Relaxed surfaces of PdGa2 (Fm-3m)

Miller indices refer to the conventional cell with roughly a = 5.9 Å. A slab's termination, or an adsorbate's site, needn't be the most stable one. Unless it was free, the lattice is the bulk crystal's, which may come from another functional.

A (111) slab (6 Ga and 3 Pd atoms), relaxed in RPBE:
9
Lattice="4.2907 0 0 -2.1453 3.7158 0 0 0 23.0383" pbc="T T F"
Ga 2.145 1.239 7.349
Pd 0 0 7.991
Ga 0 2.477 8.886
Ga 0 0 10.626
Pd 0 2.477 11.519
Ga 2.145 1.239 12.412
Ga 0 2.477 14.152
Pd 2.145 1.239 15.047
Ga 0 0 15.689

A (111) slab with C added as an adsorbate (1 C, 18 Ga and 9 Pd atoms), relaxed in RPBE with the first 18 atoms held:
28
Lattice="0 7.4316 0 -6.436 3.7158 0 0 0 23.0383" pbc="T T F"
Ga -2.145 1.239 6.099
Ga -4.291 4.954 6.099
Ga 0 4.954 6.099
Pd 0 0 6.741
Pd -2.145 3.716 6.741
Pd -4.291 7.432 6.741
Ga -4.291 2.477 7.636
Ga 0 2.477 7.636
Ga -2.145 6.193 7.636
Ga 0 0 9.376
Ga -2.145 3.716 9.376
Ga -4.291 7.432 9.376
Pd -4.291 2.477 10.269
Pd 0 2.477 10.269
Pd -2.145 6.193 10.269
Ga -2.145 1.239 11.162
Ga -4.291 4.954 11.162
Ga 0 4.954 11.162
Ga -4.489 2.592 12.846
Ga -2.339 6.005 12.871
Ga -6.371 6.455 12.871
Pd -1.209 0.698 13.637
Pd -4.496 5.094 13.921
Pd -0.223 5.062 13.921
C -2.971 1.716 14.064
Ga -2.299 3.564 14.523
Ga -4.236 7.641 14.523
Ga -5.825 3.363 15.299

A (111) slab with C added as an adsorbate (1 C, 18 Ga and 9 Pd atoms), relaxed in RPBE with the first 18 atoms held:
28
Lattice="0 7.4316 0 -6.436 3.7158 0 0 0 23.0383" pbc="T T F"
Ga -2.145 1.239 6.099
Ga -4.291 4.954 6.099
Ga 0 4.954 6.099
Pd 0 0 6.741
Pd -2.145 3.716 6.741
Pd -4.291 7.432 6.741
Ga -4.291 2.477 7.636
Ga 0 2.477 7.636
Ga -2.145 6.193 7.636
Ga 0 0 9.376
Ga -2.145 3.716 9.376
Ga -4.291 7.432 9.376
Pd -4.291 2.477 10.269
Pd 0 2.477 10.269
Pd -2.145 6.193 10.269
Ga -2.145 1.239 11.162
Ga -4.291 4.954 11.162
Ga 0 4.954 11.162
Ga -4.264 2.707 12.799
Ga -1.932 6.105 12.802
Ga -5.898 6.503 12.799
Pd -3.862 4.982 13.833
Pd -3.235 8.043 13.772
Pd -6.198 9.028 13.833
Ga -0.488 0.33 14.45
Ga -2.112 3.121 14.458
C -0.293 2.311 14.737
Ga -5.001 7.026 15.335

A (111) slab (18 Ga and 9 Pd atoms), relaxed in RPBE with the first 18 atoms held:
27
Lattice="0 7.4316 0 -6.436 3.7158 0 0 0 23.0383" pbc="T T F"
Ga -2.145 1.239 6.099
Ga -4.291 4.954 6.099
Ga 0 4.954 6.099
Pd 0 0 6.741
Pd -2.145 3.716 6.741
Pd -4.291 7.432 6.741
Ga -4.291 2.477 7.636
Ga 0 2.477 7.636
Ga -2.145 6.193 7.636
Ga 0 0 9.376
Ga -2.145 3.716 9.376
Ga -4.291 7.432 9.376
Pd -4.291 2.477 10.269
Pd 0 2.477 10.269
Pd -2.145 6.193 10.269
Ga -2.145 1.239 11.162
Ga -4.291 4.954 11.162
Ga 0 4.954 11.162
Ga -4.281 2.471 12.936
Ga -6.426 6.189 12.937
Ga -2.137 6.187 12.937
Pd -2.136 1.233 13.796
Pd -4.281 4.947 13.798
Pd -6.425 8.665 13.798
Ga -6.428 3.711 14.445
Ga -2.135 3.711 14.455
Ga -4.281 7.426 14.455

A (111) slab with CH3 added as an adsorbate (1 C, 18 Ga, 3 H and 9 Pd atoms), relaxed in RPBE with the first 18 atoms held:
31
Lattice="0 7.4316 0 -6.436 3.7158 0 0 0 23.0383" pbc="T T F"
Ga -2.145 1.239 6.099
Ga -4.291 4.954 6.099
Ga 0 4.954 6.099
Pd 0 0 6.741
Pd -2.145 3.716 6.741
Pd -4.291 7.432 6.741
Ga -4.291 2.477 7.636
Ga 0 2.477 7.636
Ga -2.145 6.193 7.636
Ga 0 0 9.376
Ga -2.145 3.716 9.376
Ga -4.291 7.432 9.376
Pd -4.291 2.477 10.269
Pd 0 2.477 10.269
Pd -2.145 6.193 10.269
Ga -2.145 1.239 11.162
Ga -4.291 4.954 11.162
Ga 0 4.954 11.162
Ga 0 2.425 12.951
Ga -4.336 2.503 12.951
Ga -2.1 6.219 12.951
Pd -2.142 1.237 13.747
Pd -4.294 4.953 13.747
Pd 0 4.958 13.747
Ga -2.145 3.716 14.355
Ga -4.291 7.432 14.355
Ga 0 0 14.722
C 0 0 16.748
H -0.897 0.518 17.112
H -5.539 4.234 17.112
H 0 6.396 17.112

A (111) slab with CH3 added as an adsorbate (1 C, 18 Ga, 3 H and 9 Pd atoms), relaxed in RPBE with the first 18 atoms held:
31
Lattice="0 7.4316 0 -6.436 3.7158 0 0 0 23.0383" pbc="T T F"
Ga -2.145 1.239 6.099
Ga -4.291 4.954 6.099
Ga 0 4.954 6.099
Pd 0 0 6.741
Pd -2.145 3.716 6.741
Pd -4.291 7.432 6.741
Ga -4.291 2.477 7.636
Ga 0 2.477 7.636
Ga -2.145 6.193 7.636
Ga 0 0 9.376
Ga -2.145 3.716 9.376
Ga -4.291 7.432 9.376
Pd -4.291 2.477 10.269
Pd 0 2.477 10.269
Pd -2.145 6.193 10.269
Ga -2.145 1.239 11.162
Ga -4.291 4.954 11.162
Ga 0 4.954 11.162
Ga -4.291 2.564 12.908
Ga -6.359 6.148 12.908
Ga -2.221 6.15 12.908
Pd -2.145 1.238 13.756
Pd 0 4.954 13.756
Pd -4.29 4.954 14.151
Ga -2.092 3.685 14.389
Ga -0.052 7.401 14.392
Ga -4.29 7.492 14.392
C -4.275 4.945 16.366
H -4.274 3.91 16.732
H -5.17 5.462 16.738
H -3.378 5.462 16.732
